Relaxed surfaces of NaNi4Zn8 (I4/mmm)

Miller indices refer to the conventional cell with roughly a = 8.5 Å, c = 5.1 Å. A slab's termination, or an adsorbate's site, needn't be the most stable one. Unless it was free, the lattice is the bulk crystal's, which may come from another functional.

A (110) slab (2 Na, 8 Ni and 16 Zn atoms), relaxed in RPBE with the first 13 atoms held:
26
Lattice="5.1593 0 0 2.5796 6.1041 0 0 0 25.6454" pbc="T T F"
Zn 5.159 1.568 6.297
Zn 2.58 4.536 6.297
Zn 2.58 1.802 6.572
Zn 5.159 4.302 6.572
Ni 1.282 0 7.791
Ni 3.877 0 7.791
Zn 5.159 1.991 8.947
Zn 2.58 4.113 8.947
Zn 2.58 1.383 9.498
Zn 5.159 4.721 9.498
Na 0 0 10.881
Ni 1.29 3.052 10.881
Ni 3.869 3.052 10.881
Zn 2.58 1.397 12.283
Zn 5.159 4.707 12.283
Zn 5.159 2.016 12.892
Zn 2.58 4.088 12.892
Ni 1.264 0 13.897
Ni 3.896 0 13.897
Zn 2.58 1.843 15.05
Zn 5.159 4.261 15.05
Zn 5.159 1.335 15.645
Zn 2.58 4.769 15.645
Ni 1.29 3.052 16.772
Ni 3.869 3.052 16.772
Na 2.58 0 17.51

A (110) slab with H added as an adsorbate (1 H, 4 Na, 16 Ni and 32 Zn atoms), relaxed in RPBE with the first 26 atoms held:
53
Lattice="2.5796 6.1041 0 -7.7389 6.1041 0 0 0 25.6454" pbc="T T F"
Zn 0 1.568 6.297
Zn -2.58 4.536 6.297
Zn -2.58 7.672 6.297
Zn -5.159 10.641 6.297
Zn -5.159 4.302 6.572
Zn 0 4.302 6.572
Zn -5.159 7.906 6.572
Zn 0 7.906 6.572
Ni -6.457 6.104 7.791
Ni -3.862 6.104 7.791
Ni -1.298 6.104 7.791
Ni 1.298 6.104 7.791
Zn 0 1.991 8.947
Zn -2.58 4.113 8.947
Zn -2.58 8.095 8.947
Zn -5.159 10.217 8.947
Zn -5.159 4.721 9.498
Zn 0 4.721 9.498
Zn -5.159 7.487 9.498
Zn 0 7.487 9.498
Na 0 0 10.881
Ni -3.869 3.052 10.881
Ni -1.29 3.052 10.881
Ni 1.29 3.052 10.881
Na -2.58 6.104 10.881
Ni -3.869 9.156 10.881
Zn -5.16 4.712 12.276
Zn 0.003 4.712 12.273
Zn -5.159 7.51 12.29
Zn -0.002 7.505 12.296
Zn -0.006 2.019 12.892
Zn -2.581 4.084 12.89
Zn -2.581 8.125 12.902
Zn -5.153 10.192 12.894
Ni -6.477 6.107 13.895
Ni -3.842 6.103 13.886
Ni -1.314 6.094 13.897
Ni 1.314 6.097 13.907
Zn 0.002 4.217 15.015
Zn -5.161 4.264 15.034
Zn -5.173 7.933 15.074
Zn 0.009 7.906 15.099
Zn 0 1.348 15.637
Zn -2.58 4.746 15.628
Zn -2.583 7.418 15.638
Zn -5.158 10.868 15.643
Ni -3.867 9.15 16.738
Ni -1.298 9.147 16.74
Ni -1.295 3.063 16.833
Ni 1.294 3.069 16.83
Na -0.029 5.983 17.535
Na -5.13 6.076 17.516
H -0.001 3.241 17.818

A (110) slab with H added as an adsorbate (1 H, 4 Na, 16 Ni and 32 Zn atoms), relaxed in RPBE with the first 26 atoms held:
53
Lattice="2.5796 6.1041 0 -7.7389 6.1041 0 0 0 25.6454" pbc="T T F"
Zn 0 1.568 6.297
Zn -2.58 4.536 6.297
Zn -2.58 7.672 6.297
Zn -5.159 10.641 6.297
Zn -5.159 4.302 6.572
Zn 0 4.302 6.572
Zn -5.159 7.906 6.572
Zn 0 7.906 6.572
Ni -6.457 6.104 7.791
Ni -3.862 6.104 7.791
Ni -1.298 6.104 7.791
Ni 1.298 6.104 7.791
Zn 0 1.991 8.947
Zn -2.58 4.113 8.947
Zn -2.58 8.095 8.947
Zn -5.159 10.217 8.947
Zn -5.159 4.721 9.498
Zn 0 4.721 9.498
Zn -5.159 7.487 9.498
Zn 0 7.487 9.498
Na 0 0 10.881
Ni -3.869 3.052 10.881
Ni -1.29 3.052 10.881
Ni 1.29 3.052 10.881
Na -2.58 6.104 10.881
Ni -3.869 9.156 10.881
Zn -5.15 4.699 12.297
Zn -0.008 4.716 12.27
Zn -5.151 7.492 12.27
Zn -0.01 7.51 12.297
Zn -0.005 2.008 12.87
Zn -2.571 4.083 12.902
Zn -2.588 8.125 12.902
Zn -5.154 10.2 12.87
Ni -6.467 6.106 13.89
Ni -3.836 6.103 13.905
Ni -1.323 6.105 13.905
Ni 1.308 6.102 13.89
Zn -0.008 4.245 15.023
Zn -5.152 7.963 15.023
Zn -5.149 4.32 15.121
Zn -0.01 7.889 15.121
Zn 0.002 1.351 15.597
Zn -5.162 10.857 15.597
Zn -2.568 4.766 15.669
Zn -2.591 7.442 15.669
Ni -1.278 3.036 16.786
Ni -3.869 3.052 16.784
Ni 1.29 3.052 16.803
Ni -3.882 9.172 16.786
Na 0.149 5.91 17.589
Na -5.308 6.298 17.589
H 1.29 3.052 18.323

A (110) slab with CO added as an adsorbate (1 C, 4 Na, 16 Ni, 1 O and 32 Zn atoms), relaxed in RPBE with the first 26 atoms held:
54
Lattice="2.5796 6.1041 0 -7.7389 6.1041 0 0 0 25.6454" pbc="T T F"
Zn 0 1.568 6.297
Zn -2.58 4.536 6.297
Zn -2.58 7.672 6.297
Zn -5.159 10.641 6.297
Zn -5.159 4.302 6.572
Zn 0 4.302 6.572
Zn -5.159 7.906 6.572
Zn 0 7.906 6.572
Ni -6.457 6.104 7.791
Ni -3.862 6.104 7.791
Ni -1.298 6.104 7.791
Ni 1.298 6.104 7.791
Zn 0 1.991 8.947
Zn -2.58 4.113 8.947
Zn -2.58 8.095 8.947
Zn -5.159 10.217 8.947
Zn -5.159 4.721 9.498
Zn 0 4.721 9.498
Zn -5.159 7.487 9.498
Zn 0 7.487 9.498
Na 0 0 10.881
Ni -3.869 3.052 10.881
Ni -1.29 3.052 10.881
Ni 1.29 3.052 10.881
Na -2.58 6.104 10.881
Ni -3.869 9.156 10.881
Zn -5.154 4.709 12.274
Zn -0.002 4.708 12.278
Zn -5.16 7.508 12.294
Zn 0.001 7.51 12.294
Zn -0.003 2.023 12.899
Zn -2.574 4.083 12.899
Zn -2.581 8.132 12.894
Zn -5.161 10.18 12.892
Ni -6.482 6.096 13.881
Ni -3.837 6.1 13.89
Ni -1.32 6.101 13.889
Ni 1.323 6.095 13.881
Zn -5.153 4.298 15.055
Zn -0.003 4.278 15.051
Zn -5.146 7.866 15.112
Zn -0.014 7.895 15.086
Zn 0.002 1.321 15.632
Zn -2.58 7.462 15.614
Zn -5.153 10.868 15.641
Zn -2.583 4.768 15.656
Ni -1.3 3.032 16.736
Ni -6.44 9.147 16.732
Ni -3.877 3.075 16.894
Ni -3.863 9.184 16.888
Na 0.016 6.073 17.569
Na -5.206 6.466 17.872
C -2.585 9.777 18.097
O -5.154 4.338 19.111

A (110) slab (4 Na, 16 Ni and 32 Zn atoms), relaxed in RPBE with the first 26 atoms held:
52
Lattice="2.5796 6.1041 0 -7.7389 6.1041 0 0 0 25.6454" pbc="T T F"
Zn 0 1.568 6.297
Zn -2.58 4.536 6.297
Zn -2.58 7.672 6.297
Zn -5.159 10.641 6.297
Zn -5.159 4.302 6.572
Zn 0 4.302 6.572
Zn -5.159 7.906 6.572
Zn 0 7.906 6.572
Ni -6.457 6.104 7.791
Ni -3.862 6.104 7.791
Ni -1.298 6.104 7.791
Ni 1.298 6.104 7.791
Zn 0 1.991 8.947
Zn -2.58 4.113 8.947
Zn -2.58 8.095 8.947
Zn -5.159 10.217 8.947
Zn -5.159 4.721 9.498
Zn 0 4.721 9.498
Zn -5.159 7.487 9.498
Zn 0 7.487 9.498
Na 0 0 10.881
Ni -3.869 3.052 10.881
Ni -1.29 3.052 10.881
Ni 1.29 3.052 10.881
Na -2.58 6.104 10.881
Ni -3.869 9.156 10.881
Zn -5.159 4.709 12.281
Zn 0 4.708 12.282
Zn -5.16 7.5 12.282
Zn 0 7.5 12.282
Zn -0.004 2.019 12.897
Zn -2.576 4.084 12.896
Zn -2.583 8.124 12.896
Zn -5.156 10.189 12.896
Ni -6.477 6.105 13.893
Ni -3.841 6.103 13.893
Ni -1.318 6.106 13.895
Ni 1.317 6.104 13.895
Zn -5.159 4.263 15.047
Zn -0.001 4.265 15.049
Zn -5.158 7.945 15.049
Zn -0.002 7.947 15.048
Zn -0.001 1.33 15.649
Zn -2.58 4.772 15.649
Zn -5.158 10.876 15.648
Zn -2.581 7.433 15.653
Ni -3.871 3.053 16.769
Ni -1.29 3.051 16.768
Ni 1.29 3.052 16.767
Ni -3.869 9.157 16.77
Na -5.161 6.105 17.514
Na 0.002 6.107 17.512
